Relaxed structures: Im-3m Ta(100) on Pm-3m YbHg(100)

5 cells of Ta(100) on 4 of YbHg(100), with [012] along [010]; the film is strained by −1.2% and −1.2% in the plane and +1.9% along its normal. The learned potential PET-MAD placed the film on the substrate, for up to three pairs of terminations. DFT then relaxed up to 6 Å on each side of the interface, with the rest of the substrate held and the rest of the film rigid, and the same atoms of each slab alone.

The interface (Hg16Ta35Yb16), relaxed in r2SCAN+rVV10:
67
Lattice="7.2743 0 0 0 7.2743 0 0 0 38.4" pbc="T T F"
Yb 0.001 3.635 6.622
Yb 3.638 3.635 6.622
Yb 0.001 7.272 6.622
Yb 3.638 7.272 6.622
Hg 1.821 1.82 8.444
Hg 5.458 1.82 8.444
Hg 1.821 5.457 8.444
Hg 5.458 5.457 8.444
Yb 0.002 3.636 10.417
Yb 3.639 3.636 10.417
Yb 0.002 7.273 10.417
Yb 3.639 7.273 10.417
Hg 1.819 1.819 12.345
Hg 5.456 1.819 12.345
Hg 1.819 5.456 12.345
Hg 5.456 5.456 12.345
Yb 0 0 14.164
Yb 3.637 0 14.164
Yb 0 3.637 14.164
Yb 3.637 3.637 14.164
Hg 1.751 1.887 15.981
Hg 5.525 1.889 15.982
Hg 1.75 5.388 15.982
Hg 5.526 5.387 15.983
Yb 0.002 0.002 17.612
Yb 3.635 3.638 17.612
Yb 3.64 0.003 17.77
Yb -0.001 3.641 18.646
Hg 1.548 0.807 19.971
Hg 4.44 2.101 19.975
Hg 2.844 5.187 19.974
Hg 5.736 6.486 19.977
Ta 6.612 1.617 21.712
Ta 2.034 2.977 21.712
Ta 5.25 4.313 21.712
Ta 0.674 5.676 21.711
Ta 3.64 0.008 21.888
Ta 1.442 0.711 23.341
Ta 4.346 2.21 23.34
Ta 2.942 5.081 23.34
Ta 5.845 6.582 23.34
Ta 0.006 3.646 23.442
Ta 3.645 0.008 24.982
Ta 6.554 1.45 25.026
Ta 2.204 2.918 25.026
Ta 5.086 4.373 25.026
Ta 0.735 5.842 25.026
Ta 1.463 0.736 26.733
Ta 4.373 2.191 26.733
Ta 0.008 3.645 26.733
Ta 2.918 5.1 26.733
Ta 5.827 6.555 26.733
Ta 3.644 0.008 28.436
Ta 6.553 1.463 28.436
Ta 2.189 2.918 28.436
Ta 5.099 4.372 28.436
Ta 0.734 5.827 28.436
Ta 1.459 0.735 30.12
Ta 4.369 2.19 30.12
Ta 0.004 3.645 30.12
Ta 2.914 5.1 30.12
Ta 5.823 6.555 30.12
Ta 3.639 0.009 31.598
Ta 6.549 1.464 31.598
Ta 2.184 2.919 31.598
Ta 5.094 4.373 31.598
Ta 0.729 5.828 31.598

The strained slab of Im-3m Ta(100) alone (Ta35), relaxed in r2SCAN+rVV10:
35
Lattice="7.2743 0 0 0 7.2743 0 0 0 23.04" pbc="T T F"
Ta 3.646 0.014 6.662
Ta 6.556 1.469 6.662
Ta 2.191 2.924 6.662
Ta 5.101 4.379 6.662
Ta 0.736 5.834 6.662
Ta 1.465 0.742 8.118
Ta 4.374 2.197 8.118
Ta 0.01 3.651 8.118
Ta 2.92 5.106 8.118
Ta 5.829 6.561 8.118
Ta 3.648 0.014 9.772
Ta 6.558 1.469 9.772
Ta 2.193 2.924 9.772
Ta 5.103 4.379 9.772
Ta 0.738 5.833 9.772
Ta 1.466 0.741 11.517
Ta 4.376 2.196 11.517
Ta 0.011 3.651 11.517
Ta 2.921 5.106 11.517
Ta 5.83 6.561 11.517
Ta 3.647 0.013 13.219
Ta 6.556 1.468 13.219
Ta 2.192 2.923 13.219
Ta 5.101 4.378 13.219
Ta 0.737 5.833 13.219
Ta 1.462 0.741 14.903
Ta 4.372 2.196 14.903
Ta 0.007 3.651 14.903
Ta 2.917 5.106 14.903
Ta 5.826 6.56 14.903
Ta 3.642 0.015 16.382
Ta 6.552 1.469 16.382
Ta 2.187 2.924 16.382
Ta 5.097 4.379 16.382
Ta 0.732 5.834 16.382

The interface (Hg16Ta35Yb16), relaxed in r2SCAN+rVV10:
67
Lattice="7.2743 0 0 0 7.2743 0 0 0 40.32" pbc="T T F"
Hg 1.822 1.815 7.258
Hg 5.459 1.815 7.258
Hg 1.822 5.452 7.258
Hg 5.459 5.452 7.258
Yb 0.001 3.635 9.144
Yb 3.639 3.635 9.144
Yb 0.001 7.272 9.144
Yb 3.639 7.272 9.144
Hg 1.821 1.822 11.037
Hg 5.458 1.822 11.037
Hg 1.821 5.459 11.037
Hg 5.458 5.459 11.037
Yb 0 0 12.954
Yb 3.637 0 12.954
Yb 0 3.637 12.954
Yb 3.637 3.637 12.954
Hg 1.819 1.819 14.773
Hg 5.456 1.819 14.773
Hg 1.819 5.456 14.773
Hg 5.456 5.456 14.773
Yb 0.012 0.029 16.633
Yb 3.629 0.008 16.609
Yb 0.018 3.672 16.599
Yb 3.646 3.665 16.641
Hg 5.464 1.865 18.321
Hg 1.815 5.476 18.406
Hg 1.818 1.857 18.496
Hg 5.511 5.522 18.479
Yb 3.783 0.248 20.174
Yb 7.148 3.48 20.18
Yb 3.481 3.863 20.361
Yb 0.303 7.152 20.427
Ta 1.942 1.577 22.611
Ta 4.759 2.483 22.708
Ta 2.834 5.958 22.72
Ta 5.664 6.951 22.76
Ta 0.175 4.4 22.966
Ta 6.824 2.033 24.276
Ta 2.427 3.609 24.285
Ta 5.16 4.9 24.349
Ta 0.807 6.584 24.313
Ta 3.794 0.627 24.403
Ta 1.63 1.396 25.993
Ta 4.553 2.819 26.004
Ta 0.163 4.281 25.988
Ta 3.073 5.738 26.012
Ta 5.996 7.182 26.015
Ta 3.815 0.65 27.709
Ta 6.725 2.105 27.709
Ta 2.36 3.56 27.709
Ta 5.27 5.015 27.709
Ta 0.905 6.469 27.709
Ta 1.631 1.377 29.412
Ta 4.541 2.832 29.412
Ta 0.176 4.287 29.412
Ta 3.086 5.742 29.412
Ta 5.996 7.196 29.412
Ta 3.811 0.65 31.095
Ta 6.721 2.104 31.095
Ta 2.356 3.559 31.095
Ta 5.266 5.014 31.095
Ta 0.901 6.469 31.095
Ta 1.627 1.378 32.574
Ta 4.536 2.833 32.574
Ta 0.172 4.288 32.574
Ta 3.082 5.743 32.574
Ta 5.991 7.198 32.574
